Computed properties of BeNa2SnSe4 (I-42m)

This crystal was built from BeAg2SnSe4 (I-42m; itself a constructed crystal) by replacing Ag by Na.

How was it computed?
The geometry is from PBEsol (VASP, 450 eV cutoff) under symmetry constraints. Single-point runs followed with the hybrid HSE06 (VASP). Values from the machine-learned potential PET-OMAD-S follow a separate relaxation.

Computing times, on virtual CPUs of a shared Intel Xeon server
Method | k-points | One run
PBEsol (VASP) | 7×7×7 | 1.9 min on 1 CPU
r2SCAN (VASP) | 7×7×7 | 2.7 min on 2 CPUs
N12-SX (VASP) | 4×4×4 | 6.9 min on 16 CPUs
HSE06 (VASP) | 4×4×4 | 5.3 min on 16 CPUs
PET-OMAD-S | n/a | under 1 s on 1 CPU
One run is the wall time to compute the 8-atom cell from scratch, at fixed geometry with those k-points, plus any analysis of its bands, orbitals and charges, which differs between methods.

Where are the atoms?
data_BeNa2SnSe4
_symmetry_space_group_name_H-M 'I-42m'
_symmetry_Int_Tables_number 121
_cell_length_a 5.487
_cell_length_b 5.487
_cell_length_c 13.861
_cell_angle_alpha 90
_cell_angle_beta 90
_cell_angle_gamma 90
loop_
_atom_site_label
_atom_site_fract_x
_atom_site_fract_y
_atom_site_fract_z
Be1 0 0 0
Se1 0.2249 0.2249 0.1025
Na1 0 0.5 0.25
Sn1 0 0 0.5

Na has 4 Se at 2.83 Å; Be has 4 Se at 2.25 Å; Sn has 4 Se at 2.56 Å.

What does the calculation predict?
Property | Method and value
Band gap (eV) | PBEsol gives 0.30, HSE06 gives 1.32
Formation energy (eV/atom) | PBEsol gives −0.683, PET-OMAD-S gives −0.693
Volume per atom (Å³) | PBEsol gives 26.08, PET-OMAD-S gives 26.04
Bulk modulus (GPa) | PBEsol gives 37
Harmonic-mean electron mass (m_e) | PBEsol gives 0.172
Harmonic-mean hole mass (m_e) | PBEsol gives 0.94

In PBEsol the gap is indirect; the valence edge is mainly Se p; the conduction edge is mainly Se p, Sn s and Se s.

What is known of its stability?
At 0 K, PBEsol finds no imaginary vibration at the zone centre, though PET-OMAD-S finds almost no stiffness against one strain.